Relaxed structures: I41/amd MoB(001) on I41/amd Sn(100)

12 cells of MoB(001) on 6 of Sn(100), with [3-10] along [001]; the film is strained by +0.8% and −4.9% in the plane and +2.1% along its normal. The learned potential PET-MAD placed the film on the substrate, for up to three pairs of terminations. DFT then relaxed up to 6 Å on each side of the interface, with the rest of the substrate held and the rest of the film rigid, and the same atoms of each slab alone.

The interface (72 B, 72 Mo and 48 Sn atoms), relaxed in r2SCAN+rVV10:
192
Lattice="-9.5558 0 0 -3.1853 -11.6729 0 0 0 35.84" pbc="T T F"
Sn -9.995 -11.669 6.903
Sn -6.81 -11.669 6.903
Sn -3.624 -11.669 6.903
Sn -9.994 -8.751 6.864
Sn -6.809 -8.751 6.864
Sn -3.623 -8.751 6.864
Sn -9.995 -5.833 6.903
Sn -6.81 -5.833 6.903
Sn -3.624 -5.833 6.903
Sn -9.994 -2.914 6.864
Sn -6.809 -2.914 6.864
Sn -3.623 -2.914 6.864
Sn -11.319 -8.756 9.604
Sn -8.133 -8.756 9.604
Sn -4.948 -8.756 9.604
Sn -8.607 -5.838 9.622
Sn -5.422 -5.838 9.622
Sn -2.237 -5.838 9.622
Sn -8.133 -2.92 9.604
Sn -4.948 -2.92 9.604
Sn -1.763 -2.92 9.604
Sn -8.607 -0.002 9.622
Sn -5.422 -0.002 9.622
Sn -2.237 -0.002 9.622
Sn -10.408 -8.73 12.444
Sn -9.551 -5.879 12.436
Sn -6.484 -11.665 12.475
Sn -9.657 -11.593 12.476
Sn -3.978 -8.756 12.453
Sn -3.175 -5.867 12.53
Sn -10.202 -2.98 12.457
Sn -7.03 -2.852 12.465
Sn -3.82 -2.945 12.453
Sn -0.094 -0.027 12.498
Sn -7.175 -8.719 12.595
Sn -6.389 -5.811 12.583
Sn -9.256 -10.953 15.518
Sn -12.13 -9.905 15.523
Sn -5.485 -8.956 15.509
Sn -8.491 -8.016 15.504
Sn -11.365 -6.979 15.505
Sn -4.764 -6.024 15.513
Sn -7.752 -5.079 15.521
Sn -10.607 -4.033 15.509
Sn -3.98 -3.097 15.527
Sn -6.912 -2.185 15.532
Sn -9.777 -1.129 15.532
Sn -3.13 -0.188 15.535
B -7.803 -11.385 17.613
B -10.723 -10.411 17.62
B -4.081 -9.439 17.612
B -7.008 -8.466 17.598
B -9.93 -7.492 17.628
B -3.289 -6.52 17.611
B -6.215 -5.546 17.604
B -9.137 -4.572 17.624
B -2.495 -3.599 17.617
B -5.42 -2.628 17.62
B -8.337 -1.656 17.63
B -1.694 -0.682 17.625
Mo -12.577 -11.384 18.072
Mo -5.941 -10.411 18.059
Mo -8.86 -9.438 18.058
Mo -11.781 -8.466 18.073
Mo -5.149 -7.494 18.057
Mo -8.072 -6.519 18.061
Mo -10.995 -5.546 18.068
Mo -4.358 -4.574 18.054
Mo -7.28 -3.6 18.066
Mo -10.197 -2.629 18.069
Mo -3.558 -1.656 18.057
Mo -6.476 -0.682 18.064
Mo -7.805 -11.383 19.961
Mo -10.723 -10.41 19.965
Mo -4.091 -9.436 19.96
Mo -7.008 -8.465 19.954
Mo -9.926 -7.493 19.963
Mo -3.294 -6.518 19.958
Mo -6.211 -5.548 19.956
Mo -9.13 -4.575 19.965
Mo -2.497 -3.601 19.964
Mo -5.414 -2.629 19.964
Mo -8.334 -1.656 19.97
Mo -1.702 -0.683 19.967
B -12.582 -11.383 20.673
B -5.947 -10.411 20.672
B -8.865 -9.438 20.673
B -11.786 -8.464 20.671
B -5.151 -7.492 20.67
B -8.069 -6.52 20.671
B -10.991 -5.547 20.672
B -4.355 -4.574 20.672
B -7.273 -3.601 20.673
B -10.194 -2.629 20.674
B -3.558 -1.656 20.673
B -6.476 -0.683 20.674
B -4.487 -10.895 21.701
B -7.407 -9.923 21.698
B -10.327 -8.951 21.701
B -3.691 -7.978 21.698
B -6.61 -7.006 21.696
B -9.529 -6.034 21.702
B -2.894 -5.061 21.7
B -5.813 -4.089 21.698
B -8.733 -3.116 21.703
B -2.098 -2.143 21.702
B -5.017 -1.169 21.7
B -7.937 -0.196 21.703
Mo -9.263 -10.897 22.439
Mo -12.185 -9.923 22.438
Mo -5.549 -8.951 22.436
Mo -8.467 -7.979 22.437
Mo -11.389 -7.005 22.436
Mo -4.752 -6.033 22.436
Mo -7.67 -5.061 22.437
Mo -10.592 -4.088 22.439
Mo -3.956 -3.115 22.44
Mo -6.874 -2.143 22.44
Mo -9.796 -1.168 22.44
Mo -3.16 -0.196 22.439
Mo -4.487 -10.897 24.236
Mo -7.406 -9.924 24.236
Mo -10.326 -8.951 24.236
Mo -3.69 -7.979 24.236
Mo -6.61 -7.006 24.236
Mo -9.53 -6.033 24.236
Mo -2.894 -5.06 24.236
Mo -5.814 -4.088 24.236
Mo -8.734 -3.115 24.236
Mo -2.098 -2.142 24.236
Mo -5.018 -1.169 24.236
Mo -7.937 -0.197 24.236
B -9.265 -10.897 24.97
B -12.184 -9.925 24.97
B -5.548 -8.952 24.97
B -8.468 -7.979 24.97
B -11.388 -7.006 24.97
B -4.752 -6.034 24.97
B -7.672 -5.061 24.97
B -10.592 -4.088 24.97
B -3.956 -3.115 24.97
B -6.876 -2.143 24.97
B -9.795 -1.17 24.97
B -3.159 -0.197 24.97
B -12.583 -11.383 26.017
B -5.947 -10.41 26.017
B -8.867 -9.438 26.017
B -11.786 -8.465 26.017
B -5.15 -7.492 26.017
B -8.07 -6.519 26.017
B -10.99 -5.547 26.017
B -4.354 -4.574 26.017
B -7.274 -3.601 26.017
B -10.194 -2.628 26.017
B -3.558 -1.655 26.017
B -6.478 -0.683 26.017
Mo -7.803 -11.384 26.693
Mo -10.723 -10.411 26.693
Mo -4.087 -9.438 26.693
Mo -7.007 -8.465 26.693
Mo -9.927 -7.493 26.693
Mo -3.291 -6.52 26.693
Mo -6.21 -5.547 26.693
Mo -9.13 -4.574 26.693
Mo -2.494 -3.602 26.693
Mo -5.414 -2.629 26.693
Mo -8.334 -1.656 26.693
Mo -1.698 -0.683 26.693
Mo -12.582 -11.379 28.627
Mo -5.946 -10.407 28.627
Mo -8.866 -9.434 28.627
Mo -11.786 -8.461 28.627
Mo -5.15 -7.489 28.627
Mo -8.069 -6.516 28.627
Mo -10.989 -5.543 28.627
Mo -4.353 -4.57 28.627
Mo -7.273 -3.598 28.627
Mo -10.193 -2.625 28.627
Mo -3.557 -1.652 28.627
Mo -6.477 -0.679 28.627
B -7.804 -11.379 28.964
B -10.723 -10.406 28.964
B -4.088 -9.433 28.964
B -7.007 -8.46 28.964
B -9.927 -7.488 28.964
B -3.291 -6.515 28.964
B -6.211 -5.542 28.964
B -9.131 -4.569 28.964
B -2.495 -3.597 28.964
B -5.415 -2.624 28.964
B -8.335 -1.651 28.964
B -1.698 -0.678 28.964

The strained slab of I41/amd MoB(001) alone (72 B and 72 Mo atoms), relaxed in r2SCAN+rVV10:
144
Lattice="-9.5558 0 0 -3.1853 -11.6729 0 0 0 25.6" pbc="T T F"
B -7.806 -11.382 7.114
B -10.726 -10.409 7.115
B -4.09 -9.436 7.114
B -7.01 -8.463 7.114
B -9.929 -7.491 7.114
B -3.294 -6.518 7.115
B -6.213 -5.545 7.114
B -9.133 -4.572 7.115
B -2.497 -3.6 7.114
B -5.417 -2.627 7.115
B -8.337 -1.654 7.114
B -1.701 -0.682 7.115
Mo -12.584 -11.382 7.561
Mo -5.948 -10.409 7.561
Mo -8.868 -9.436 7.561
Mo -11.787 -8.463 7.561
Mo -5.152 -7.491 7.561
Mo -8.071 -6.518 7.561
Mo -10.991 -5.545 7.561
Mo -4.355 -4.572 7.561
Mo -7.275 -3.599 7.561
Mo -10.195 -2.627 7.561
Mo -3.559 -1.654 7.561
Mo -6.479 -0.681 7.561
Mo -7.806 -11.381 9.421
Mo -10.726 -10.409 9.422
Mo -4.09 -9.436 9.421
Mo -7.01 -8.463 9.422
Mo -9.93 -7.49 9.421
Mo -3.294 -6.518 9.422
Mo -6.213 -5.545 9.421
Mo -9.133 -4.572 9.422
Mo -2.497 -3.599 9.421
Mo -5.417 -2.627 9.422
Mo -8.337 -1.654 9.421
Mo -1.701 -0.681 9.422
B -12.584 -11.382 10.127
B -5.948 -10.409 10.127
B -8.868 -9.436 10.127
B -11.788 -8.463 10.127
B -5.152 -7.491 10.127
B -8.072 -6.518 10.127
B -10.991 -5.545 10.127
B -4.355 -4.572 10.127
B -7.275 -3.599 10.127
B -10.195 -2.627 10.127
B -3.559 -1.654 10.127
B -6.479 -0.681 10.127
B -4.488 -10.895 11.166
B -7.408 -9.922 11.166
B -10.328 -8.95 11.166
B -3.692 -7.977 11.166
B -6.612 -7.004 11.166
B -9.531 -6.031 11.166
B -2.895 -5.059 11.166
B -5.815 -4.086 11.166
B -8.735 -3.113 11.166
B -2.099 -2.14 11.166
B -5.019 -1.168 11.166
B -7.939 -0.195 11.166
Mo -9.266 -10.895 11.895
Mo -12.186 -9.922 11.895
Mo -5.55 -8.95 11.895
Mo -8.47 -7.977 11.895
Mo -11.389 -7.004 11.895
Mo -4.753 -6.031 11.895
Mo -7.673 -5.059 11.895
Mo -10.593 -4.086 11.895
Mo -3.957 -3.113 11.895
Mo -6.877 -2.14 11.895
Mo -9.797 -1.168 11.895
Mo -3.161 -0.195 11.895
Mo -4.488 -10.895 13.704
Mo -7.408 -9.922 13.704
Mo -10.328 -8.95 13.704
Mo -3.692 -7.977 13.704
Mo -6.611 -7.004 13.704
Mo -9.531 -6.032 13.704
Mo -2.895 -5.059 13.704
Mo -5.815 -4.086 13.704
Mo -8.735 -3.113 13.704
Mo -2.099 -2.141 13.704
Mo -5.019 -1.168 13.704
Mo -7.939 -0.195 13.704
B -9.266 -10.896 14.438
B -12.186 -9.923 14.438
B -5.55 -8.95 14.438
B -8.47 -7.977 14.438
B -11.389 -7.005 14.438
B -4.753 -6.032 14.438
B -7.673 -5.059 14.438
B -10.593 -4.086 14.438
B -3.957 -3.114 14.438
B -6.877 -2.141 14.438
B -9.797 -1.168 14.438
B -3.161 -0.195 14.438
B -12.584 -11.381 15.485
B -5.948 -10.409 15.485
B -8.868 -9.436 15.485
B -11.788 -8.463 15.485
B -5.152 -7.49 15.485
B -8.072 -6.518 15.485
B -10.991 -5.545 15.485
B -4.355 -4.572 15.485
B -7.275 -3.599 15.485
B -10.195 -2.627 15.485
B -3.559 -1.654 15.485
B -6.479 -0.681 15.485
Mo -7.804 -11.382 16.161
Mo -10.724 -10.409 16.161
Mo -4.088 -9.436 16.161
Mo -7.008 -8.464 16.161
Mo -9.928 -7.491 16.161
Mo -3.292 -6.518 16.161
Mo -6.212 -5.545 16.161
Mo -9.131 -4.573 16.161
Mo -2.495 -3.6 16.161
Mo -5.415 -2.627 16.161
Mo -8.335 -1.654 16.161
Mo -1.699 -0.682 16.161
Mo -12.583 -11.378 18.095
Mo -5.947 -10.405 18.095
Mo -8.867 -9.432 18.095
Mo -11.787 -8.46 18.095
Mo -5.151 -7.487 18.095
Mo -8.071 -6.514 18.095
Mo -10.991 -5.541 18.095
Mo -4.355 -4.569 18.095
Mo -7.274 -3.596 18.095
Mo -10.194 -2.623 18.095
Mo -3.558 -1.65 18.095
Mo -6.478 -0.678 18.095
B -7.805 -11.377 18.433
B -10.725 -10.404 18.433
B -4.089 -9.431 18.433
B -7.009 -8.459 18.433
B -9.928 -7.486 18.433
B -3.292 -6.513 18.433
B -6.212 -5.54 18.433
B -9.132 -4.568 18.433
B -2.496 -3.595 18.433
B -5.416 -2.622 18.433
B -8.336 -1.65 18.433
B -1.7 -0.677 18.433
